Relaxed surfaces of AlBeF5 (Pnma)

Miller indices refer to the conventional cell with roughly a = 7.0 Å, b = 6.1 Å, c = 6.9 Å. A slab's termination, or an adsorbate's site, needn't be the most stable one. Unless it was free, the lattice is the bulk crystal's, which may come from another functional.

A (101) slab (12 Al, 12 Be and 60 F atoms), relaxed in r2SCAN:
84
Lattice="6.1208 0 0 0 9.9168 0 0 0 30.6747" pbc="T T F"
F 4.591 0.034 6.91
Al 4.591 9.462 8.482
F 0.272 9.493 8.561
F 2.789 9.493 8.561
F 1.53 1.803 8.915
F 1.53 4.924 9.016
Be 1.53 0.241 9.128
F 4.591 7.805 9.127
F 3.307 3.205 9.805
F 5.874 3.205 9.805
F 4.591 5.296 9.928
F 4.591 0.494 10.008
Al 1.53 3.31 9.951
Be 1.53 5.904 10.31
Be 4.591 3.818 10.367
F 0.286 6.803 10.59
F 2.774 6.803 10.59
Al 4.591 6.885 10.727
F 1.53 9.804 10.663
F 1.53 4.655 11.233
F 1.53 2.265 11.405
Be 4.591 0.108 11.54
F 4.591 8.46 11.576
F 4.591 3.641 11.904
F 3.344 0.673 12.236
F 5.837 0.673 12.236
Al 1.53 0.707 12.254
F 4.591 6.081 12.38
F 1.53 9.072 13.146
Al 4.591 4.577 13.437
F 0.257 4.55 13.522
F 2.804 4.55 13.522
F 1.53 1.623 13.796
F 1.53 6.681 13.896
Be 1.53 5.152 14.14
F 4.591 3.004 14.349
F 3.335 8.284 14.736
F 5.846 8.284 14.736
Al 1.53 8.255 14.753
F 4.591 5.518 14.989
F 4.591 0.556 15.055
Be 1.53 1.461 15.333
Be 4.591 8.94 15.342
F 1.53 9.845 15.619
F 1.53 4.883 15.686
F 0.275 2.117 15.939
F 2.786 2.117 15.939
Al 4.591 2.146 15.922
F 1.53 7.397 16.326
Be 4.591 5.249 16.534
F 4.591 3.72 16.779
F 4.591 8.777 16.878
Al 1.53 5.824 17.238
F 3.317 5.851 17.153
F 5.864 5.851 17.153
F 4.591 1.329 17.529
F 1.53 4.32 18.295
F 0.283 9.728 18.438
F 2.777 9.728 18.438
Al 4.591 9.694 18.421
F 1.53 6.76 18.77
Be 1.53 0.376 19.135
F 1.53 1.941 19.099
F 4.591 8.135 19.27
F 4.591 5.746 19.442
Al 1.53 3.516 19.947
F 4.591 0.597 20.011
F 3.347 3.598 20.085
F 5.834 3.598 20.085
Be 1.53 6.583 20.308
Be 4.591 4.497 20.364
F 1.53 5.104 20.747
Al 4.591 7.091 20.723
F 1.53 9.907 20.666
F 0.247 7.196 20.87
F 2.814 7.196 20.87
Be 4.591 0.243 21.546
F 1.53 2.596 21.548
F 4.591 5.477 21.659
F 4.591 8.598 21.759
F 3.332 0.908 22.114
F 5.849 0.908 22.114
Al 1.53 0.939 22.192
F 1.53 0.45 23.764

A (100) slab (8 Al, 8 Be and 40 F atoms), relaxed in r2SCAN:
56
Lattice="6.1208 0 0 0 7.0691 0 0 0 27.0456" pbc="T T F"
F 4.591 4.287 6.29
F 0.269 5.838 7.178
F 2.792 5.838 7.178
Al 4.591 5.515 7.385
F 1.53 1.164 7.456
Be 1.53 6.617 7.62
F 4.591 0.165 7.847
F 4.591 4.841 9.024
Be 4.591 0.906 9.201
F 1.53 6.788 9.174
Al 1.53 1.562 9.253
F 3.312 1.736 9.255
F 5.869 1.736 9.255
F 1.53 3.366 9.555
F 4.591 6.958 10.374
Be 1.53 4.296 10.817
F 0.255 5.168 10.837
F 2.805 5.168 10.837
Al 4.591 5.227 10.844
F 1.53 1.265 11.014
F 4.591 3.481 11.332
F 1.53 3.473 12.157
Be 4.591 2.617 12.643
F 4.591 5.754 12.582
F 3.332 1.74 12.7
F 5.849 1.74 12.7
Al 1.53 1.756 12.724
F 1.53 0.028 13.188
F 4.591 3.563 13.858
F 0.272 5.274 14.345
F 2.789 5.274 14.345
Al 4.591 5.29 14.322
Be 1.53 6.152 14.402
F 1.53 2.219 14.464
F 4.591 7.008 14.889
F 1.53 7.015 15.714
F 4.591 4.8 16.032
Be 4.591 0.761 16.228
F 3.316 1.634 16.209
F 5.866 1.634 16.209
Al 1.53 1.693 16.202
F 1.53 3.423 16.672
F 4.591 6.9 17.49
Be 1.53 4.441 17.844
Al 4.591 5.096 17.793
F 0.252 5.27 17.791
F 2.809 5.27 17.791
F 4.591 3.253 17.872
F 1.53 1.307 18.021
F 1.53 3.7 19.199
Be 4.591 3.082 19.425
F 4.591 4.698 19.59
Al 1.53 1.981 19.661
F 3.329 2.303 19.867
F 5.852 2.303 19.867
F 1.53 0.753 20.755

A (201) slab (16 Al, 16 Be and 80 F atoms), relaxed in r2SCAN with the first 48 atoms held:
112
Lattice="6.1208 0 0 0 15.7562 0 0 0 27.1207" pbc="T T F"
Be 4.591 3.681 11.617
Be 1.53 15.504 11.604
F 1.53 10.581 11.66
F 4.591 14.52 11.666
F 0.271 0.541 12.004
F 2.789 0.541 12.004
Al 4.591 0.543 12.008
Al 1.53 4.486 12.001
F 3.332 4.481 12.002
F 5.85 4.481 12.002
F 0.271 8.408 11.998
F 2.789 8.408 11.998
Al 4.591 8.404 11.999
Al 1.53 12.346 11.992
F 3.332 12.348 11.997
F 5.85 12.348 11.997
F 4.591 2.308 12.34
F 1.53 14.126 12.334
Be 1.53 9.209 12.383
Be 4.591 13.141 12.396
F 1.53 5.826 13.196
F 4.591 9.761 13.201
F 1.53 3.275 13.342
F 4.591 7.21 13.35
F 4.591 0.202 13.778
F 1.53 12.023 13.771
F 1.53 9.472 13.92
F 4.591 13.407 13.924
Be 1.53 6.091 14.725
Be 4.591 10.024 14.738
F 1.53 1.168 14.781
F 4.591 5.106 14.787
Al 1.53 2.933 15.113
F 3.332 2.935 15.117
F 5.85 2.935 15.117
F 0.271 6.884 15.124
F 2.789 6.884 15.124
Al 4.591 6.886 15.128
Al 1.53 10.829 15.121
F 3.332 10.824 15.122
F 5.85 10.824 15.122
Al 4.591 14.747 15.12
F 0.271 14.751 15.119
F 2.789 14.751 15.119
Be 4.591 3.728 15.516
F 1.53 4.713 15.454
F 4.591 8.651 15.46
Be 1.53 15.552 15.503
F 4.591 1.149 7.505
F 4.591 11.256 7.512
F 1.53 14.888 7.479
F 1.53 7.675 7.648
F 4.591 8.319 8.428
F 1.53 4.613 8.451
Be 4.591 12.559 8.456
F 3.235 13.341 8.472
F 5.947 13.341 8.472
Be 1.53 8.956 8.635
F 0.226 2.442 8.725
F 2.834 2.442 8.725
F 0.285 9.902 8.688
F 2.775 9.902 8.688
F 3.305 6.233 8.834
F 5.876 6.233 8.834
Al 1.53 13.915 8.809
Al 4.591 2.04 8.887
Al 4.591 10.062 8.909
Al 1.53 6.356 9.007
Be 1.53 3.185 9.107
Be 4.591 6.976 9.221
F 4.591 11.68 9.73
F 1.53 7.986 9.851
F 4.591 3.433 10.073
F 1.53 15.193 10.066
F 4.591 0.866 10.215
F 1.53 12.708 10.188
F 4.591 9.532 10.625
F 1.53 3.234 10.699
F 1.53 5.723 10.695
F 4.591 7.089 10.769
F 4.591 0.242 16.422
F 1.53 12.143 16.352
F 4.591 13.51 16.426
F 1.53 9.7 16.496
F 1.53 2.611 16.906
F 4.591 6.524 16.932
F 1.53 0.043 17.048
F 4.591 4.04 17.055
F 4.591 11.247 17.27
F 1.53 7.553 17.39
Be 1.53 12.257 17.9
Be 4.591 0.291 18.013
Al 4.591 12.876 18.113
Al 1.53 1.436 18.234
Al 1.53 9.17 18.212
Al 4.591 5.317 18.312
F 0.245 13 18.287
F 2.816 13 18.287
F 3.287 1.034 18.396
F 5.895 1.034 18.396
F 3.345 9.331 18.433
F 5.836 9.331 18.433
Be 4.591 10.277 18.486
F 0.174 5.891 18.649
F 2.886 5.891 18.649
Be 1.53 6.673 18.665
F 1.53 10.913 18.693
F 4.591 14.619 18.67
F 4.591 11.558 19.473
F 1.53 2.327 19.616
F 4.591 4.345 19.642
F 1.53 7.977 19.608

A (102) slab (16 Al, 16 Be and 80 F atoms), relaxed in r2SCAN:
112
Lattice="6.1208 0 0 0 15.6031 0 0 0 28.4059" pbc="T T F"
F 1.53 15.489 6.601
F 4.591 7.2 7.656
Al 1.53 0.262 8.211
F 1.53 2.138 8.222
F 3.314 0.05 8.353
F 5.867 0.05 8.353
Al 4.591 6.3 9.028
F 4.591 10.476 9.029
F 1.53 14.014 8.956
Be 4.591 0.44 9.055
F 0.271 6.279 9.124
F 2.789 6.279 9.124
F 4.591 1.98 9.192
F 4.591 4.54 9.215
Be 4.591 11.794 9.483
Be 1.53 2.378 9.767
Be 1.53 6.735 9.843
F 3.321 12.567 9.807
F 5.86 12.567 9.807
F 1.53 0.824 10.04
Al 1.53 12.647 9.972
F 1.53 8.287 10.104
F 1.53 10.882 10.161
F 0.29 3.128 10.387
F 2.771 3.128 10.387
Al 4.591 3.204 10.463
F 4.591 15.383 10.488
F 4.591 6.8 10.765
F 1.53 6.048 11.254
Al 1.53 9.495 11.404
F 3.325 9.529 11.457
F 5.856 9.529 11.457
F 4.591 4.487 11.745
F 1.53 13.075 11.655
F 4.591 1.95 11.79
Be 4.591 6.003 12.123
Al 4.591 0.188 12.213
F 0.261 0.144 12.281
F 2.799 0.144 12.281
Be 4.591 9.911 12.253
F 4.591 11.47 12.458
F 4.591 13.999 12.594
F 1.53 8.192 12.661
F 1.53 10.78 12.704
Be 1.53 0.561 13.036
Al 1.53 6.413 12.996
F 3.344 6.38 12.964
F 5.837 6.38 12.964
Be 1.53 12.295 13.043
F 1.53 2.099 13.269
F 1.53 4.647 13.382
F 4.591 9.238 13.646
F 0.273 12.675 13.82
F 2.787 12.675 13.82
Al 4.591 12.698 13.826
F 4.591 0.57 13.984
F 1.53 15.443 14.422
Al 1.53 3.315 14.58
F 3.334 3.338 14.586
F 5.848 3.338 14.586
F 1.53 6.775 14.76
F 4.591 11.367 15.024
F 4.591 13.914 15.137
Be 4.591 3.719 15.363
F 0.283 9.633 15.442
F 2.777 9.633 15.442
Al 4.591 9.6 15.41
Be 4.591 15.453 15.37
F 4.591 5.234 15.702
F 4.591 7.822 15.745
F 1.53 2.015 15.812
F 1.53 4.543 15.948
F 3.322 0.266 16.125
F 5.86 0.266 16.125
Al 1.53 0.222 16.193
Be 1.53 6.103 16.153
Be 1.53 10.01 16.283
F 1.53 14.064 16.616
F 1.53 11.526 16.661
F 4.591 2.938 16.751
F 0.265 6.484 16.949
F 2.796 6.484 16.949
Al 4.591 6.519 17.002
F 4.591 9.965 17.152
F 1.53 9.214 17.641
F 1.53 0.631 17.918
Al 1.53 12.81 17.943
F 3.35 12.885 18.019
F 5.831 12.885 18.019
F 4.591 5.131 18.245
F 4.591 7.726 18.302
Al 4.591 3.366 18.434
F 4.591 15.189 18.366
F 0.26 3.447 18.599
F 2.8 3.447 18.599
Be 4.591 9.278 18.563
Be 4.591 13.635 18.639
Be 1.53 4.219 18.923
F 1.53 11.473 19.191
F 1.53 14.034 19.214
F 3.332 9.734 19.282
F 5.85 9.734 19.282
F 1.53 5.537 19.377
Al 1.53 9.713 19.378
Be 1.53 15.574 19.351
F 4.591 1.999 19.45
F 0.253 0.361 20.053
F 2.807 0.361 20.053
Al 4.591 0.148 20.194
F 4.591 13.875 20.184
F 1.53 8.813 20.75
F 4.591 0.525 21.805
